Relaxed crystal structures

NbTeCl (Pnma), relaxed in HSEsol:
{"group": "Pnma", "cell": {"a": 6.092, "b": 3.369, "c": 29.049}, "sites": [["Nb", "4c", 0.4506, 0.25, 0.1292], ["Nb", "4c", 0.9317, 0.25, 0.8749], ["Te", "4c", 0.6687, 0.25, 0.7999], ["Te", "4c", 0.1876, 0.25, 0.0543], ["Cl", "4c", 0.8381, 0.25, 0.1714], ["Cl", "4c", 0.3192, 0.25, 0.917]]}

PdTeCl (Pnma), relaxed in HSEsol:
{"group": "Pnma", "cell": {"a": 12.975, "b": 3.563, "c": 12.451}, "sites": [["Te", "4c", 0.0827, 0.25, 0.1113], ["Te", "4c", 0.3007, 0.25, 0.1042], ["Pd", "4c", 0.931, 0.25, 0.746], ["Pd", "4c", 0.687, 0.25, 0.7525], ["Cl", "4c", 0.0519, 0.25, 0.3821], ["Cl", "4c", 0.3259, 0.25, 0.377]]}

PtTeCl (Pnma), relaxed in HSEsol:
{"group": "Pnma", "cell": {"a": 13.268, "b": 3.624, "c": 12.377}, "sites": [["Te", "4c", 0.0831, 0.25, 0.1163], ["Te", "4c", 0.2977, 0.25, 0.1108], ["Pt", "4c", 0.9297, 0.25, 0.7446], ["Pt", "4c", 0.6901, 0.25, 0.7496], ["Cl", "4c", 0.0537, 0.25, 0.3821], ["Cl", "4c", 0.3246, 0.25, 0.378]]}

PdTeCl (Pmmn), relaxed in HSEsol:
{"group": "Pmmn", "origin": 2, "cell": {"a": 3.559, "b": 12.259, "c": 7.307}, "sites": [["Pd", "4e", 0.25, 0.1207, 0.1408], ["Te", "4e", 0.25, 0.632, 0.1042], ["Cl", "4e", 0.25, 0.6024, 0.6443]]}

Te2Cl (Pnma), relaxed in r2SCAN:
{"group": "Pnma", "cell": {"a": 15.631, "b": 3.981, "c": 12.728}, "sites": [["Te", "4c", 0.092, 0.25, 0.0852], ["Te", "4c", 0.2817, 0.25, 0.0521], ["Te", "4c", 0.9223, 0.25, 0.7559], ["Te", "4c", 0.6803, 0.25, 0.7972], ["Cl", "4c", 0.0587, 0.25, 0.3962], ["Cl", "4c", 0.3498, 0.25, 0.362]]}

Te2Cl (C2/m), relaxed in HSEsol:
{"group": "C2/m", "cell": {"a": 13.239, "b": 3.956, "c": 8.409, "beta": 119.25}, "sites": [["Te", "4i", 0.9414, 0, 0.8088], ["Te", "4i", 0.5758, 0, 0.758], ["Cl", "4i", 0.1862, 0, 0.6628]]}

Te2Cl (C2/m), relaxed in HSEsol:
{"group": "C2/m", "cell": {"a": 13.287, "b": 3.93, "c": 15.143, "beta": 105.29}, "sites": [["Te", "4i", 0.8285, 0, 0.1177], ["Te", "4i", 0.823, 0, 0.3092], ["Te", "4i", 0.4793, 0, 0.1246], ["Te", "4i", 0.4775, 0, 0.3708], ["Cl", "4i", 0.1396, 0, 0.1296], ["Cl", "4i", 0.1245, 0, 0.4289]]}
